Relaxed structures from a DFT study of these cases:
- butanal adsorbed on amorphous MoO3 with 4.1 OH per nm² (a model of molybdenum's native oxide)
- the reaction O-H* + butanal → O-(butanal·H)* on amorphous MoO3 with 4.1 OH per nm² (a model of molybdenum's native oxide)
- the reaction butanal → butanal* (bound by its C and its O) on amorphous MoO3 with 4.1 OH per nm² (a model of molybdenum's native oxide)
- the reaction butanal → C4H7O* + H* (as an enolate) on amorphous MoO3 with 4.1 OH per nm² (a model of molybdenum's native oxide)
- the reaction butanal → C4H7O* + H* (by C-H scission) on amorphous MoO3 with 4.1 OH per nm² (a model of molybdenum's native oxide)

They can include metastable forms and reference structures, such as a clean host or a free molecule. Learned potentials proposed many of the starting structures, and made any amorphous part.

A slab (C4H14Mo24O76), relaxed in r2SCAN+rVV10 with the first 43 atoms held:
118
Lattice="13 0 0 -6.5 11.2583 0 0 0 32.5" pbc="T T F"
O -2.15 4.494 6
O -0.95 9.185 7.228
O 8.567 1.091 7.396
Mo -2.117 4.834 7.626
O -1.539 6.527 7.747
O 6.435 5.624 7.984
O 9.152 5.327 8.115
O -0.499 4.086 8.322
O 10.257 3.019 8.43
O 5.812 8.746 8.506
O 2.169 2.164 8.592
O 3.189 4.625 8.637
Mo -1.074 8.255 8.609
O 0.763 7.199 8.722
Mo 8.962 1.84 8.828
O 2.924 8.847 8.979
O 7.749 3.328 9.081
Mo 7.602 5.463 9.164
O -2.623 8.65 9.317
O 4.824 2.537 9.488
Mo 2.947 3.269 9.6
O 0.022 9.267 9.84
O 9.829 0.616 9.915
O -0.38 1.605 9.936
O 7.693 7.056 9.885
Mo 1.635 8.255 9.87
Mo -0.29 3.282 9.985
O -5.095 9.765 10.029
O 7.378 1.193 10.089
Mo 6.277 8.704 10.109
O -2.503 11.09 10.23
Mo 6.331 2.698 10.397
O 1.331 3.843 10.587
O 6.424 4.612 10.554
O -1.199 6.78 10.633
O 5.244 7.024 10.683
O 5.21 9.742 10.908
Mo -3.538 9.984 10.949
O 9.081 5.018 10.977
O -1.529 3.874 11.064
O 2.178 7.141 11.236
O 3.85 4.557 11.278
O 2.118 9.838 11.312
O 3.047 2.054 11.449
Mo 9.025 0.251 11.622
O 9.072 2.453 11.71
Mo 4.911 5.757 11.885
O -2.708 8.59 11.976
O 5.97 2.438 12.053
Mo 9.675 4.041 12.278
Mo -1.509 7.231 12.259
O -4.083 10.902 12.347
O 7.104 8.285 12.38
O 10.326 0.199 12.663
O 7.539 0.502 12.845
O 0.156 7.736 12.784
O -2.129 5.739 12.931
O 0.862 2.061 13.003
Mo 2.763 1.698 13.132
O 6.115 5.079 13.076
O 3.923 6.67 13.077
Mo 1.958 7.076 13.214
O 11.109 3.104 13.485
O 4.57 0.734 13.605
O 8.624 4.409 13.624
O 3.338 3.088 13.88
O 1.495 5.595 13.861
Mo 6.295 1.17 13.985
Mo 7.044 8.376 14.117
Mo -0.505 2.29 14.233
O -1.936 7.971 14.452
O 2.219 8.207 14.475
O 6.618 2.848 14.607
O 5.641 9.282 14.684
O 7.059 6.698 14.813
O -4.529 9.132 14.77
O 2.145 0.753 14.878
O 11.991 0.754 14.901
Mo 6.754 4.762 14.891
H -2.254 10.719 14.891
H 2.848 9.546 15.02
O 6.582 0.236 15.347
O 3.308 10.376 15.343
O 0.072 3.276 15.497
O 5.318 4.86 15.734
H -0.822 4.718 15.837
O -2.474 10.377 15.782
Mo -2.464 8.374 16.044
O -1.551 5.346 16.052
O 8 4.646 16.229
Mo 4.865 10.476 16.277
Mo -4.384 11.057 16.402
O 10.202 2.942 16.462
O -3.579 6.823 16.47
O -6.119 10.68 16.639
Mo 9.892 4.606 16.762
H 8.532 6.974 16.858
O -1.122 8.188 17.014
H 10.683 1.496 17.074
H 4.106 6.542 17.285
O 4.79 9.148 17.301
O 10.926 0.586 17.405
O -3.828 9.33 17.361
O 2.482 0.918 17.589
H -4.579 8.824 17.75
H 3.826 4.102 17.838
O 7.313 7.548 17.962
H 6.134 5.288 18.09
H 2.35 5.009 18.152
C 4.15 6.191 18.318
O 9.902 4.771 18.433
C 3.388 4.883 18.462
C 5.63 6.022 18.721
C 6.355 7.307 18.685
H 3.694 6.972 18.932
H 5.993 8.098 19.362
H 3.392 4.532 19.496
H 5.661 5.671 19.761

A slab (C4H14Mo24O76), relaxed in r2SCAN+rVV10 with the first 43 atoms held:
118
Lattice="13 0 0 -6.5 11.2583 0 0 0 32.5" pbc="T T F"
O -2.15 4.494 6
O -0.95 9.185 7.228
O 8.567 1.091 7.396
Mo -2.117 4.834 7.626
O -1.539 6.527 7.747
O 6.435 5.624 7.984
O 9.152 5.327 8.115
O -0.499 4.086 8.322
O 10.257 3.019 8.43
O 5.812 8.746 8.506
O 2.169 2.164 8.592
O 3.189 4.625 8.637
Mo -1.074 8.255 8.609
O 0.763 7.199 8.722
Mo 8.962 1.84 8.828
O 2.924 8.847 8.979
O 7.749 3.328 9.081
Mo 7.602 5.463 9.164
O -2.623 8.65 9.317
O 4.824 2.537 9.488
Mo 2.947 3.269 9.6
O 0.022 9.267 9.84
O 9.829 0.616 9.915
O -0.38 1.605 9.936
O 7.693 7.056 9.885
Mo 1.635 8.255 9.87
Mo -0.29 3.282 9.985
O -5.095 9.765 10.029
O 7.378 1.193 10.089
Mo 6.277 8.704 10.109
O -2.503 11.09 10.23
Mo 6.331 2.698 10.397
O 1.331 3.843 10.587
O 6.424 4.612 10.554
O -1.199 6.78 10.633
O 5.244 7.024 10.683
O 5.21 9.742 10.908
Mo -3.538 9.984 10.949
O 9.081 5.018 10.977
O -1.529 3.874 11.064
O 2.178 7.141 11.236
O 3.85 4.557 11.278
O 2.118 9.838 11.312
O 3.046 2.053 11.45
Mo 9.027 0.25 11.622
O 9.073 2.453 11.71
Mo 4.911 5.758 11.886
O -2.713 8.587 11.973
O 5.971 2.438 12.053
Mo 9.676 4.041 12.277
Mo -1.509 7.232 12.259
O -4.082 10.901 12.348
O 7.086 8.291 12.391
O 10.326 0.198 12.665
O 7.539 0.501 12.843
O 0.156 7.741 12.778
O -2.128 5.74 12.932
O 0.861 2.059 13.004
Mo 2.761 1.696 13.133
O 6.109 5.076 13.082
O 3.923 6.673 13.076
Mo 1.96 7.089 13.214
O 11.108 3.103 13.484
O 4.57 0.733 13.604
O 8.62 4.407 13.621
O 3.337 3.085 13.883
O 1.497 5.616 13.878
Mo 6.296 1.167 13.984
Mo 7.035 8.375 14.129
Mo -0.505 2.292 14.235
O -1.926 7.984 14.44
O 2.224 8.236 14.459
O 6.623 2.843 14.61
O 5.634 9.272 14.715
O 7.063 6.693 14.814
O -4.535 9.13 14.775
O 2.143 0.747 14.881
O 11.999 0.755 14.907
Mo 6.759 4.756 14.893
H -2.253 10.725 14.879
H 2.855 9.565 15.024
O 6.583 0.231 15.345
O 3.313 10.39 15.363
O 0.076 3.281 15.493
O 5.329 4.851 15.748
H -0.804 4.737 15.846
O -2.469 10.381 15.771
Mo -2.45 8.381 16.035
O -1.537 5.361 16.056
O 8.017 4.646 16.221
Mo 4.868 10.492 16.298
O -3.571 6.826 16.45
Mo -4.38 11.05 16.404
O 10.222 2.953 16.453
H 8.51 6.985 16.743
O -6.115 10.672 16.652
Mo 9.905 4.615 16.757
O -1.107 8.187 17
H 10.7 1.527 17.067
O 10.94 0.618 17.408
O 4.771 9.185 17.35
O -3.807 9.326 17.357
H 5.009 6.339 17.527
O 2.494 0.908 17.591
H -4.554 8.794 17.733
O 7.276 7.626 17.875
H 4.461 3.893 18.09
O 9.906 4.774 18.429
H 6.746 4.89 18.508
C 5.3 6.486 18.569
C 6.32 7.555 18.639
C 4.838 4.058 19.1
C 5.883 5.165 19.119
H 4.42 6.781 19.143
H 5.264 3.121 19.46
H 6.249 8.288 19.459
H 3.988 4.307 19.737
H 6.253 5.318 20.137

A slab (C4H14Mo24O76), relaxed in r2SCAN+rVV10 with the first 43 atoms held:
118
Lattice="13 0 0 -6.5 11.2583 0 0 0 32.5" pbc="T T F"
O -2.15 4.494 6
O -0.95 9.185 7.228
O 8.567 1.091 7.396
Mo -2.117 4.834 7.626
O -1.539 6.527 7.747
O 6.435 5.624 7.984
O 9.152 5.327 8.115
O -0.499 4.086 8.322
O 10.257 3.019 8.43
O 5.812 8.746 8.506
O 2.169 2.164 8.592
O 3.189 4.625 8.637
Mo -1.074 8.255 8.609
O 0.763 7.199 8.722
Mo 8.962 1.84 8.828
O 2.924 8.847 8.979
O 7.749 3.328 9.081
Mo 7.602 5.463 9.164
O -2.623 8.65 9.317
O 4.824 2.537 9.488
Mo 2.947 3.269 9.6
O 0.022 9.267 9.84
O 9.829 0.616 9.915
O -0.38 1.605 9.936
O 7.693 7.056 9.885
Mo 1.635 8.255 9.87
Mo -0.29 3.282 9.985
O -5.095 9.765 10.029
O 7.378 1.193 10.089
Mo 6.277 8.704 10.109
O -2.503 11.09 10.23
Mo 6.331 2.698 10.397
O 1.331 3.843 10.587
O 6.424 4.612 10.554
O -1.199 6.78 10.633
O 5.244 7.024 10.683
O 5.21 9.742 10.908
Mo -3.538 9.984 10.949
O 9.081 5.018 10.977
O -1.529 3.874 11.064
O 2.178 7.141 11.236
O 3.85 4.557 11.278
O 2.118 9.838 11.312
O 3.037 2.022 11.416
Mo 8.955 0.265 11.625
O 9.041 2.481 11.728
Mo 4.929 5.749 11.88
O 5.93 2.469 12.046
O -2.711 8.588 11.976
Mo 9.719 4.046 12.255
Mo -1.484 7.246 12.257
O -4.11 10.884 12.345
O 7.129 8.246 12.352
O 10.244 0.24 12.682
O 7.447 0.542 12.825
O 0.186 7.755 12.761
O -2.067 5.747 12.933
O 0.861 1.982 12.989
Mo 2.778 1.671 13.101
O 6.185 5.141 13.073
O 3.926 6.64 13.076
Mo 1.959 7.037 13.209
O 4.554 0.661 13.531
O 11.128 3.061 13.476
O 8.736 4.502 13.628
O 3.309 3.103 13.796
O 1.467 5.543 13.805
Mo 6.234 1.157 14.06
Mo 7.093 8.353 14.085
Mo -0.504 2.212 14.218
O -1.847 8.014 14.43
O 6.921 2.835 14.501
O 2.203 8.122 14.513
O 5.654 9.199 14.64
O -4.501 9.171 14.723
Mo 6.914 4.692 14.827
O 11.973 0.681 14.888
O 2.158 0.765 14.916
O 7.251 6.702 14.851
H -2.25 10.689 14.907
H 2.826 9.451 15.03
O 6.651 0.108 15.295
O 3.3 10.285 15.329
O 0.094 3.183 15.485
O 4.806 2 15.733
O 5.478 4.802 15.682
H -0.744 4.632 15.819
O -2.455 10.349 15.802
H 8.598 6.817 15.89
O -1.455 5.28 16.037
Mo -2.402 8.344 16.027
O 8.121 4.615 16.214
Mo 4.858 10.376 16.256
O -3.531 6.797 16.353
Mo -4.395 10.991 16.376
H 2.476 2.923 16.517
H 3.192 4.511 16.466
O 10.282 2.898 16.578
O 6.884 10.583 16.588
C 5.138 2.428 16.831
Mo 9.991 4.577 16.785
O -1.105 8.096 17.04
H 10.731 1.39 17.12
C 2.94 3.688 17.138
H 6.176 2.267 17.179
O 4.821 9.026 17.243
O -3.809 9.24 17.338
O 10.942 0.464 17.421
O 2.436 0.767 17.654
C 4.224 3.143 17.747
H 1.073 4.587 17.755
H -4.483 8.701 17.765
H 4.815 3.924 18.242
C 1.965 4.154 18.208
O 10.011 4.846 18.442
H 4.003 2.416 18.545
H 1.65 3.32 18.839
H 2.411 4.916 18.852

A slab (C4H14Mo24O76), relaxed in r2SCAN+rVV10 with the first 43 atoms held:
118
Lattice="13 0 0 -6.5 11.2583 0 0 0 32.5" pbc="T T F"
O -2.15 4.494 6
O -0.95 9.185 7.228
O 8.567 1.091 7.396
Mo -2.117 4.834 7.626
O -1.539 6.527 7.747
O 6.435 5.624 7.984
O 9.152 5.327 8.115
O -0.499 4.086 8.322
O 10.257 3.019 8.43
O 5.812 8.746 8.506
O 2.169 2.164 8.592
O 3.189 4.625 8.637
Mo -1.074 8.255 8.609
O 0.763 7.199 8.722
Mo 8.962 1.84 8.828
O 2.924 8.847 8.979
O 7.749 3.328 9.081
Mo 7.602 5.463 9.164
O -2.623 8.65 9.317
O 4.824 2.537 9.488
Mo 2.947 3.269 9.6
O 0.022 9.267 9.84
O 9.829 0.616 9.915
O -0.38 1.605 9.936
O 7.693 7.056 9.885
Mo 1.635 8.255 9.87
Mo -0.29 3.282 9.985
O -5.095 9.765 10.029
O 7.378 1.193 10.089
Mo 6.277 8.704 10.109
O -2.503 11.09 10.23
Mo 6.331 2.698 10.397
O 1.331 3.843 10.587
O 6.424 4.612 10.554
O -1.199 6.78 10.633
O 5.244 7.024 10.683
O 5.21 9.742 10.908
Mo -3.538 9.984 10.949
O 9.081 5.018 10.977
O -1.529 3.874 11.064
O 2.178 7.141 11.236
O 3.85 4.557 11.278
O 2.118 9.838 11.312
O 3.041 2.031 11.422
Mo 8.958 0.265 11.62
O 9.046 2.481 11.735
Mo 4.93 5.748 11.879
O 5.928 2.469 12.043
O -2.707 8.594 11.976
Mo 9.711 4.051 12.265
Mo -1.485 7.245 12.258
O -4.115 10.887 12.344
O 7.115 8.238 12.371
O 10.235 0.237 12.691
O 7.435 0.547 12.797
O 0.184 7.75 12.767
O -2.072 5.746 12.931
O 0.881 2.007 13.013
Mo 2.788 1.65 13.101
O 6.177 5.119 13.068
O 3.932 6.644 13.076
Mo 1.965 7.043 13.21
O 4.566 0.618 13.511
O 11.136 3.076 13.486
O 8.721 4.5 13.635
O 3.372 3.043 13.843
O 1.481 5.549 13.813
Mo 6.241 1.111 14.056
Mo 7.073 8.338 14.107
Mo -0.494 2.236 14.234
O -1.867 7.992 14.436
O 6.918 2.806 14.503
O 2.211 8.137 14.505
O 5.66 9.23 14.661
Mo 6.862 4.65 14.829
O -4.503 9.12 14.755
O 2.178 0.738 14.899
O 11.982 0.702 14.896
O 7.173 6.685 14.865
H -2.253 10.666 14.9
H 2.831 9.464 15.049
O 0.173 11.247 15.215
O 3.303 10.295 15.358
O 0.093 3.202 15.511
O 5.404 4.742 15.65
O 4.979 1.889 15.832
O -2.459 10.335 15.798
H -0.793 4.643 15.86
H 8.535 6.818 15.916
Mo -2.442 8.33 16.024
O -1.523 5.277 16.052
O 8.058 4.616 16.227
Mo 4.868 10.401 16.271
H 3.435 3.055 16.364
O -3.59 6.801 16.37
Mo -4.377 11.014 16.393
C 4.397 2.595 16.642
O 10.221 2.893 16.585
O -6.099 10.632 16.614
Mo 9.924 4.571 16.798
O -1.154 8.074 17.048
H 10.706 1.411 17.126
O 4.855 9.059 17.269
O 10.945 0.491 17.429
O -3.812 9.273 17.365
H 6.979 2.507 17.479
O 2.483 0.849 17.616
H -4.498 8.752 17.796
C 4.928 2.86 18
H 4.942 3.952 18.114
H 6.197 1.149 18.248
C 6.286 2.238 18.283
O 9.938 4.831 18.457
H 4.16 2.519 18.706
C 6.849 2.689 19.623
H 6.983 3.773 19.647
H 7.821 2.233 19.817
H 6.182 2.417 20.443

A slab (C4H14Mo24O76), relaxed in r2SCAN+rVV10 with the first 43 atoms held:
118
Lattice="13 0 0 -6.5 11.2583 0 0 0 32.5" pbc="T T F"
O -2.15 4.494 6
O -0.95 9.185 7.228
O 8.567 1.091 7.396
Mo -2.117 4.834 7.626
O -1.539 6.527 7.747
O 6.435 5.624 7.984
O 9.152 5.327 8.115
O -0.499 4.086 8.322
O 10.257 3.019 8.43
O 5.812 8.746 8.506
O 2.169 2.164 8.592
O 3.189 4.625 8.637
Mo -1.074 8.255 8.609
O 0.763 7.199 8.722
Mo 8.962 1.84 8.828
O 2.924 8.847 8.979
O 7.749 3.328 9.081
Mo 7.602 5.463 9.164
O -2.623 8.65 9.317
O 4.824 2.537 9.488
Mo 2.947 3.269 9.6
O 0.022 9.267 9.84
O 9.829 0.616 9.915
O -0.38 1.605 9.936
O 7.693 7.056 9.885
Mo 1.635 8.255 9.87
Mo -0.29 3.282 9.985
O -5.095 9.765 10.029
O 7.378 1.193 10.089
Mo 6.277 8.704 10.109
O -2.503 11.09 10.23
Mo 6.331 2.698 10.397
O 1.331 3.843 10.587
O 6.424 4.612 10.554
O -1.199 6.78 10.633
O 5.244 7.024 10.683
O 5.21 9.742 10.908
Mo -3.538 9.984 10.949
O 9.081 5.018 10.977
O -1.529 3.874 11.064
O 2.178 7.141 11.236
O 3.85 4.557 11.278
O 2.118 9.838 11.312
O 3.047 2.054 11.452
Mo 9.025 0.252 11.621
O 9.078 2.452 11.703
Mo 4.91 5.756 11.888
O -2.708 8.59 11.973
O 5.973 2.439 12.055
Mo 9.675 4.041 12.276
Mo -1.508 7.232 12.259
O -4.081 10.902 12.349
O 7.131 8.291 12.357
O 10.33 0.201 12.657
O 0.16 7.737 12.773
O 7.543 0.515 12.851
O -2.134 5.744 12.934
O 0.857 2.05 12.998
Mo 2.758 1.694 13.133
O 6.093 5.07 13.093
O 3.919 6.673 13.075
Mo 1.956 7.071 13.213
O 11.108 3.104 13.491
O 4.57 0.736 13.61
O 8.614 4.397 13.616
O 1.487 5.588 13.85
O 3.328 3.083 13.885
Mo 6.293 1.179 13.989
Mo 7.065 8.376 14.093
Mo -0.507 2.28 14.231
O -1.902 7.998 14.437
O 2.206 8.2 14.48
O 6.591 2.858 14.626
O 5.649 9.269 14.646
O 7.098 6.696 14.778
O -4.516 9.137 14.759
O 2.136 0.748 14.887
O 11.987 0.741 14.896
Mo 6.762 4.767 14.907
H -2.251 10.737 14.9
H 2.831 9.537 14.99
O 6.584 0.243 15.348
O 3.303 10.37 15.295
O 0.082 3.256 15.496
H -0.787 4.707 15.847
O 5.357 4.915 15.793
O -2.472 10.386 15.788
Mo -2.438 8.383 16.031
O -1.516 5.338 16.052
O 8.036 4.648 16.217
Mo 4.852 10.445 16.239
O -3.546 6.821 16.419
Mo -4.398 11.036 16.399
O 10.23 2.939 16.494
O -6.13 10.635 16.625
H 8.527 6.977 16.702
Mo 9.924 4.609 16.762
O -1.101 8.187 17.005
H 10.696 1.458 17.084
O 4.753 9.095 17.233
O 10.92 0.537 17.396
O -3.814 9.31 17.356
O 2.444 0.884 17.605
H -4.552 8.786 17.739
O 7.283 7.513 17.777
H 5.712 6.31 18.085
O 9.925 4.804 18.431
C 6.312 7.169 18.433
H 6.598 9.786 19.223
H 4.822 8.005 19.619
C 5.9 7.821 19.695
C 6.672 9.079 20.054
H 7.733 8.836 20.164
H 5.989 7.049 20.476
H 5.101 10.009 21.22
C 6.149 9.724 21.329
H 6.715 10.624 21.572
H 6.223 9.041 22.178

A slab (C4H14Mo24O76), relaxed in r2SCAN+rVV10 with the first 43 atoms held:
118
Lattice="13 0 0 -6.5 11.2583 0 0 0 32.5" pbc="T T F"
O -2.15 4.494 6
O -0.95 9.185 7.228
O 8.567 1.091 7.396
Mo -2.117 4.834 7.626
O -1.539 6.527 7.747
O 6.435 5.624 7.984
O 9.152 5.327 8.115
O -0.499 4.086 8.322
O 10.257 3.019 8.43
O 5.812 8.746 8.506
O 2.169 2.164 8.592
O 3.189 4.625 8.637
Mo -1.074 8.255 8.609
O 0.763 7.199 8.722
Mo 8.962 1.84 8.828
O 2.924 8.847 8.979
O 7.749 3.328 9.081
Mo 7.602 5.463 9.164
O -2.623 8.65 9.317
O 4.824 2.537 9.488
Mo 2.947 3.269 9.6
O 0.022 9.267 9.84
O 9.829 0.616 9.915
O -0.38 1.605 9.936
O 7.693 7.056 9.885
Mo 1.635 8.255 9.87
Mo -0.29 3.282 9.985
O -5.095 9.765 10.029
O 7.378 1.193 10.089
Mo 6.277 8.704 10.109
O -2.503 11.09 10.23
Mo 6.331 2.698 10.397
O 1.331 3.843 10.587
O 6.424 4.612 10.554
O -1.199 6.78 10.633
O 5.244 7.024 10.683
O 5.21 9.742 10.908
Mo -3.538 9.984 10.949
O 9.081 5.018 10.977
O -1.529 3.874 11.064
O 2.178 7.141 11.236
O 3.85 4.557 11.278
O 2.118 9.838 11.312
O 3.033 2.014 11.406
Mo 8.952 0.265 11.627
O 9.039 2.483 11.738
Mo 4.929 5.75 11.88
O 5.929 2.469 12.045
O -2.708 8.59 11.978
Mo 9.718 4.05 12.259
Mo -1.481 7.248 12.257
O -4.111 10.884 12.345
O 7.129 8.252 12.357
O 10.24 0.238 12.686
O 7.445 0.54 12.829
O 0.189 7.759 12.761
O -2.06 5.747 12.932
O 0.86 1.978 12.996
Mo 2.778 1.672 13.094
O 6.191 5.149 13.067
O 3.926 6.641 13.078
Mo 1.962 7.04 13.211
O 4.554 0.668 13.531
O 11.132 3.065 13.482
O 8.742 4.516 13.635
O 3.302 3.112 13.775
O 1.467 5.549 13.812
Mo 6.234 1.165 14.063
Mo 7.096 8.359 14.09
Mo -0.501 2.217 14.226
O -1.845 8.002 14.432
O 6.934 2.842 14.485
O 2.206 8.13 14.512
O -4.497 9.178 14.728
O 5.662 9.21 14.65
Mo 6.904 4.694 14.828
O 11.975 0.686 14.896
O 2.183 0.768 14.914
O 7.251 6.709 14.853
H -2.238 10.665 14.896
H 2.83 9.448 15.043
O 6.651 0.117 15.302
O 3.304 10.281 15.35
O 0.1 3.187 15.493
O 4.858 2.066 15.699
O 5.461 4.824 15.66
H -0.754 4.63 15.835
O -2.438 10.337 15.796
H 8.592 6.816 15.891
O -1.473 5.274 16.04
Mo -2.399 8.33 16.029
H 3.248 3.963 16.072
O 8.101 4.616 16.225
Mo 4.867 10.385 16.264
O -3.538 6.793 16.356
Mo -4.377 10.989 16.369
O 10.266 2.89 16.572
O -6.1 10.611 16.6
Mo 9.972 4.569 16.785
C 4.979 2.116 16.917
O -1.1 8.081 17.041
H 10.726 1.395 17.124
C 3.047 3.774 17.126
H 2.202 3.085 17.159
O 4.852 9.038 17.256
O -3.802 9.235 17.335
O 10.948 0.472 17.429
H 5.711 1.448 17.406
H 1.799 5.522 17.379
O 2.507 0.757 17.642
H 3.501 5.803 17.742
C 4.252 3.09 17.759
C 2.689 5.077 17.826
H -4.481 8.697 17.756
H 5.037 3.829 18.005
O 9.995 4.831 18.444
H 4.019 2.612 18.716
H 2.485 4.922 18.889

A slab (C4H14Mo24O76), relaxed in r2SCAN+rVV10 with the first 43 atoms held:
118
Lattice="13 0 0 -6.5 11.2583 0 0 0 32.5" pbc="T T F"
O -2.151 4.494 6
O -0.95 9.185 7.229
O 8.567 1.091 7.396
Mo -2.117 4.834 7.626
O -1.539 6.527 7.747
O 6.435 5.624 7.984
O 9.152 5.327 8.115
O -0.499 4.087 8.322
O 10.257 3.019 8.43
O 5.813 8.746 8.506
O 2.169 2.164 8.592
O 3.189 4.625 8.637
Mo -1.074 8.255 8.609
O 0.763 7.199 8.722
Mo 8.963 1.84 8.828
O 2.924 8.847 8.979
O 7.749 3.328 9.081
Mo 7.602 5.463 9.164
O -2.623 8.65 9.317
O 4.824 2.537 9.488
Mo 2.947 3.269 9.6
O 0.022 9.267 9.84
O 9.829 0.616 9.915
O -0.38 1.605 9.937
O 7.693 7.056 9.885
Mo 1.635 8.255 9.87
Mo -0.291 3.282 9.985
O -5.095 9.765 10.029
O 7.378 1.193 10.089
Mo 6.277 8.704 10.109
O -2.503 11.09 10.23
Mo 6.331 2.698 10.397
O 1.331 3.843 10.587
O 6.424 4.612 10.554
O -1.199 6.78 10.633
O 5.244 7.024 10.683
O 5.21 9.742 10.908
Mo -3.538 9.984 10.949
O 9.081 5.018 10.977
O -1.529 3.874 11.064
O 2.178 7.141 11.236
O 3.85 4.557 11.278
O 2.118 9.838 11.312
O 3.035 2.061 11.454
Mo 9.027 0.256 11.623
O 9.094 2.454 11.696
Mo 4.927 5.748 11.877
O 5.963 2.425 12.049
O -2.683 8.605 11.976
Mo 9.674 4.046 12.273
Mo -1.493 7.238 12.263
O 7.22 8.215 12.375
O -4.102 10.887 12.351
O 10.358 0.22 12.633
O 0.187 7.716 12.777
O 7.58 0.529 12.858
O -2.131 5.751 12.933
O 0.814 1.94 13.041
Mo 2.773 1.664 13.13
O 6.139 5.221 13.118
O 3.858 6.674 13.077
Mo 1.956 6.927 13.151
O 11.11 3.088 13.526
O 1.446 5.375 13.481
O 4.525 0.737 13.615
O 8.609 4.393 13.604
O 3.223 3.065 13.941
Mo 6.291 1.158 13.993
Mo 7.113 8.347 14.1
Mo -0.529 2.232 14.246
O -1.867 8.01 14.442
O 5.661 9.288 14.518
O 6.587 2.799 14.622
O 2.044 7.893 14.715
H 2.303 8.843 14.806
O -4.479 9.128 14.787
O 2.107 0.676 14.932
Mo 6.745 4.747 14.911
H -2.21 10.728 14.928
O 11.939 0.663 14.956
O 7.177 6.739 14.96
O 3.1 10.321 15.043
O 6.541 0.15 15.321
O 0.118 3.199 15.481
O 5.334 4.864 15.79
O -2.44 10.365 15.811
H -0.867 4.613 15.896
Mo 4.584 10.399 15.851
H 8.563 6.841 15.965
Mo -2.414 8.32 16.049
O -1.605 5.228 16.081
O 8.109 4.558 16.237
O -3.566 6.839 16.428
Mo -4.299 10.997 16.421
O 10.296 2.806 16.788
O 6.898 10.466 16.802
Mo 9.87 4.475 16.882
O 4.569 8.892 16.932
O -1.096 8.076 17.041
H 10.554 1.218 17.18
O 10.727 0.241 17.292
O -3.726 9.29 17.405
H 2.327 7.559 17.493
H 6.769 9.798 17.508
O 2.558 0.865 17.598
H 4.602 6.352 17.61
H -4.393 8.72 17.841
H 2.201 9.221 18.092
C 4.181 8.393 18.209
O 7.007 8.192 18.313
C 2.674 8.253 18.259
H 6.936 6.189 18.409
C 4.9 7.065 18.391
C 6.383 7.145 18.369
O 9.806 4.851 18.526
H 4.528 9.119 18.956
H 2.361 7.882 19.236
H 4.614 6.581 19.335

A slab (C4H14Mo24O76, net moment 2 μB), relaxed in r2SCAN+rVV10 with the first 43 atoms held:
118
Lattice="13 0 0 -6.5 11.2583 0 0 0 32.5" pbc="T T F"
O -2.15 4.494 6
O -0.95 9.185 7.229
O 8.567 1.091 7.396
Mo -2.117 4.834 7.626
O -1.539 6.527 7.747
O 6.435 5.624 7.984
O 9.152 5.327 8.115
O -0.499 4.086 8.322
O 10.257 3.019 8.43
O 5.812 8.746 8.506
O 2.169 2.164 8.592
O 3.189 4.625 8.637
Mo -1.074 8.255 8.609
O 0.763 7.199 8.722
Mo 8.962 1.84 8.828
O 2.924 8.847 8.979
O 7.749 3.328 9.081
Mo 7.602 5.463 9.164
O -2.623 8.65 9.317
O 4.824 2.537 9.488
Mo 2.947 3.269 9.6
O 0.022 9.267 9.84
O 9.829 0.616 9.915
O -0.38 1.605 9.937
O 7.693 7.056 9.885
Mo 1.635 8.255 9.87
Mo -0.29 3.282 9.985
O -5.095 9.765 10.029
O 7.378 1.193 10.089
Mo 6.277 8.704 10.109
O -2.503 11.09 10.23
Mo 6.331 2.698 10.397
O 1.331 3.843 10.587
O 6.424 4.612 10.554
O -1.199 6.78 10.633
O 5.244 7.024 10.683
O 5.21 9.742 10.908
Mo -3.538 9.984 10.949
O 9.081 5.018 10.977
O -1.529 3.874 11.064
O 2.178 7.141 11.236
O 3.85 4.557 11.278
O 2.118 9.838 11.312
O 3.034 2.059 11.459
Mo 9.024 0.257 11.627
O 9.091 2.45 11.68
Mo 4.915 5.757 11.884
O 5.963 2.436 12.05
O -2.686 8.598 11.97
Mo 9.669 4.035 12.272
Mo -1.5 7.239 12.262
O 7.264 8.227 12.328
O -4.089 10.887 12.352
O 10.353 0.224 12.639
O 7.57 0.541 12.848
O 0.202 7.724 12.754
O -2.147 5.763 12.932
Mo 2.755 1.678 13.131
O 0.823 1.93 13.053
O 6.096 5.198 13.103
O 3.849 6.683 13.08
Mo 1.938 6.944 13.154
O 11.11 3.103 13.514
O 1.43 5.399 13.516
O 4.518 0.764 13.638
O 8.585 4.377 13.588
O 3.221 3.089 13.916
Mo 6.289 1.167 14.003
Mo 7.16 8.363 14.06
Mo -0.541 2.238 14.266
O -1.839 8.024 14.416
O 5.699 9.259 14.465
O 6.58 2.792 14.65
O 2.048 7.882 14.702
H 2.363 8.839 14.831
O -4.445 9.153 14.771
O 2.109 0.691 14.947
Mo 6.773 4.773 14.936
O 7.222 6.741 14.897
H -2.205 10.739 14.921
O 11.918 0.701 14.983
O 3.043 10.207 15.016
O 6.56 0.153 15.316
O 0.137 3.208 15.483
O 5.373 4.906 15.828
O -2.417 10.373 15.808
Mo 4.551 10.355 15.797
H -0.814 4.645 15.877
H 8.589 6.853 15.952
Mo -2.388 8.329 16.031
O -1.56 5.254 16.05
O 8.142 4.558 16.236
O -3.536 6.845 16.404
Mo -4.281 10.996 16.425
O 10.326 2.817 16.708
O 4.671 8.785 16.846
O 6.942 10.459 16.797
Mo 9.923 4.479 16.853
O -1.067 8.082 17.017
H 10.656 1.059 17.253
O 10.719 0.087 17.363
O -3.689 9.287 17.394
H 2.383 7.579 17.516
H 6.769 9.778 17.486
O 2.585 0.85 17.612
H 4.622 6.371 17.85
H -4.355 8.729 17.849
H 2.262 9.302 17.913
C 2.72 8.356 18.203
C 4.23 8.479 18.167
O 7.055 8.245 18.355
O 9.889 4.819 18.506
C 4.923 7.175 18.536
C 6.405 7.225 18.518
H 6.941 6.269 18.667
H 4.557 9.287 18.835
H 2.378 8.106 19.209
H 4.624 6.82 19.532
